Relaxed structures: Pm-3m CsCl(110) on Immm Sr2PdO3(001)

3 cells of CsCl(110) on 5 of Sr2PdO3(001), with [001] along [010]; the film is strained by +1.3% and −2.4% in the plane and +0.3% along its normal. The learned potential PET-MAD placed the film on the substrate, for up to three pairs of terminations. DFT then relaxed up to 6 Å on each side of the interface, with the rest of the substrate held and the rest of the film rigid, and the same atoms of each slab alone.

The interface (21 Cl, 21 Cs, 60 O, 20 Pd and 40 Sr atoms), relaxed in r2SCAN+rVV10:
162
Lattice="0 3.9924 0 -17.5918 0 0 0 0 57.6" pbc="T T F"
O -15.831 1.996 7.021
O -12.312 1.996 7.021
O -8.794 1.996 7.021
O -5.276 1.996 7.021
O -1.757 1.996 7.021
Sr -14.077 3.991 7.161
Sr -10.558 3.991 7.161
Sr -7.04 3.991 7.161
Sr -3.522 3.991 7.161
Sr -0.003 3.991 7.161
O -15.839 3.991 8.977
O -12.321 3.991 8.977
O -8.802 3.991 8.977
O -5.284 3.991 8.977
O -1.766 3.991 8.977
Pd -15.831 1.994 9.06
Pd -12.312 1.994 9.06
Pd -8.794 1.994 9.06
Pd -5.275 1.994 9.06
Pd -1.757 1.994 9.06
Sr -14.076 3.992 10.924
Sr -10.558 3.992 10.924
Sr -7.039 3.992 10.924
Sr -3.521 3.992 10.924
Sr -0.003 3.992 10.924
O -15.831 1.995 11.108
O -12.313 1.995 11.108
O -8.795 1.995 11.108
O -5.276 1.995 11.108
O -1.758 1.995 11.108
O -14.073 0 13.387
O -10.555 0 13.387
O -7.037 0 13.387
O -3.518 0 13.387
O 0 0 13.387
Sr -15.833 1.996 13.557
Sr -12.314 1.996 13.557
Sr -8.796 1.996 13.557
Sr -5.277 1.996 13.557
Sr -1.759 1.996 13.557
Pd -14.073 0 15.436
Pd -10.555 0 15.436
Pd -7.037 0 15.436
Pd -3.518 0 15.436
Pd 0 0 15.436
O -14.073 1.996 15.436
O -10.555 1.996 15.436
O -7.037 1.996 15.436
O -3.518 1.996 15.436
O 0 1.996 15.436
Sr -15.833 1.996 17.316
Sr -12.314 1.996 17.316
Sr -8.796 1.996 17.316
Sr -5.277 1.996 17.316
Sr -1.759 1.996 17.316
O -14.073 0 17.485
O -10.555 0 17.485
O -7.037 0 17.485
O -3.518 0 17.485
O 0 0 17.485
O -15.833 1.996 19.777
O -12.314 1.996 19.777
O -8.796 1.996 19.777
O -5.277 1.996 19.777
O -1.759 1.996 19.777
Sr -14.073 0 19.947
Sr -10.555 0 19.947
Sr -7.037 0 19.947
Sr -3.518 0 19.947
Sr 0 0 19.947
O -15.833 0 21.826
O -12.314 0 21.826
O -8.796 0 21.826
O -5.277 0 21.826
O -1.759 0 21.826
Pd -15.833 1.996 21.826
Pd -12.314 1.996 21.826
Pd -8.796 1.996 21.826
Pd -5.277 1.996 21.826
Pd -1.759 1.996 21.826
Sr -14.073 0 23.705
Sr -10.555 0 23.705
Sr -7.037 0 23.705
Sr -3.518 0 23.705
Sr 0 0 23.705
O -15.833 1.996 23.875
O -12.314 1.996 23.875
O -8.796 1.996 23.875
O -5.277 1.996 23.875
O -1.759 1.996 23.875
O -3.533 0 26.103
O -14.066 3.992 26.134
O -7.069 0.001 26.202
O -0.02 0 26.214
O -10.568 3.992 26.16
Sr -12.302 1.996 26.301
Sr -5.268 1.997 26.323
Sr -1.734 1.997 26.33
Sr -15.838 1.997 26.355
Sr -8.769 1.997 26.351
Pd -3.558 0 28.147
Pd -10.607 0 28.216
O -14.107 1.995 28.222
O -3.421 1.997 28.214
Pd -14.022 3.992 28.183
Pd -7.092 0.001 28.274
Pd -0.064 0 28.288
O -17.477 1.997 28.317
O -10.444 1.996 28.257
O -6.907 1.997 28.276
Sr -12.318 1.996 29.962
Sr -5.184 1.997 30.049
Sr -1.824 1.997 30.112
O -3.559 0 30.16
Sr -15.76 1.995 30.162
Sr -8.81 1.998 30.188
O -13.997 3.991 30.218
O -10.646 0 30.267
O -7.031 0.001 30.335
O -0.057 0 30.35
Cl -3.301 1.994 33.021
Cs -12.084 3.989 33.077
Cl -15.05 1.992 33.153
Cl -9.164 1.993 33.196
Cs -6.28 3.99 33.157
Cs -0.347 3.988 33.21
Cl -12.104 1.989 35.993
Cl -6.236 1.991 36.033
Cs -15.028 3.986 36.02
Cs -9.177 3.987 36.04
Cs -3.313 3.988 35.974
Cl -0.386 1.99 36.06
Cl -15.039 1.989 38.917
Cl -9.175 1.989 38.917
Cl -3.311 1.989 38.917
Cs -12.107 3.986 38.917
Cs -6.243 3.986 38.917
Cs -0.379 3.986 38.917
Cl -12.107 1.989 41.82
Cl -6.243 1.989 41.82
Cl -0.379 1.989 41.82
Cs -15.039 3.986 41.82
Cs -9.175 3.986 41.82
Cs -3.311 3.986 41.82
Cl -15.039 1.989 44.723
Cl -9.175 1.989 44.723
Cl -3.311 1.989 44.723
Cs -12.107 3.986 44.723
Cs -6.243 3.986 44.723
Cs -0.379 3.986 44.723
Cs -15.031 3.991 47.641
Cs -9.167 3.991 47.641
Cs -3.303 3.991 47.641
Cl -12.108 1.988 47.663
Cl -6.244 1.988 47.663
Cl -0.38 1.988 47.663
Cl -15.048 1.99 50.512
Cl -9.184 1.99 50.512
Cl -3.32 1.99 50.512
Cs -12.11 3.987 50.534
Cs -6.247 3.987 50.534
Cs -0.383 3.987 50.534

The strained slab of Pm-3m CsCl(110) alone (21 Cl and 21 Cs atoms), relaxed in r2SCAN+rVV10:
42
Lattice="0 3.9924 0 -17.5918 0 0 0 0 30.72" pbc="T T F"
Cs -12.109 3.985 6.644
Cs -6.247 3.977 6.642
Cs -0.386 3.985 6.643
Cl -15.051 1.984 6.661
Cl -9.182 1.982 6.665
Cl -3.32 1.984 6.666
Cl -12.111 1.982 9.515
Cl -6.247 1.983 9.514
Cl -0.383 1.985 9.517
Cs -15.037 3.974 9.532
Cs -9.171 3.981 9.534
Cs -3.31 3.985 9.534
Cl -15.043 1.984 12.461
Cl -9.179 1.984 12.461
Cl -3.315 1.984 12.461
Cs -12.111 3.98 12.461
Cs -6.247 3.98 12.461
Cs -0.383 3.98 12.461
Cl -12.111 1.984 15.364
Cl -6.247 1.984 15.364
Cl -0.383 1.984 15.364
Cs -15.043 3.98 15.364
Cs -9.179 3.98 15.364
Cs -3.315 3.98 15.364
Cl -15.043 1.984 18.266
Cl -9.179 1.984 18.266
Cl -3.315 1.984 18.266
Cs -12.111 3.98 18.266
Cs -6.247 3.98 18.266
Cs -0.383 3.98 18.266
Cl -12.112 1.983 21.206
Cl -6.248 1.983 21.206
Cl -0.384 1.983 21.206
Cs -15.035 3.986 21.184
Cs -9.171 3.986 21.184
Cs -3.307 3.986 21.184
Cl -15.052 1.985 24.055
Cl -9.188 1.985 24.055
Cl -3.324 1.985 24.055
Cs -12.115 3.981 24.078
Cs -6.251 3.981 24.078
Cs -0.387 3.981 24.078
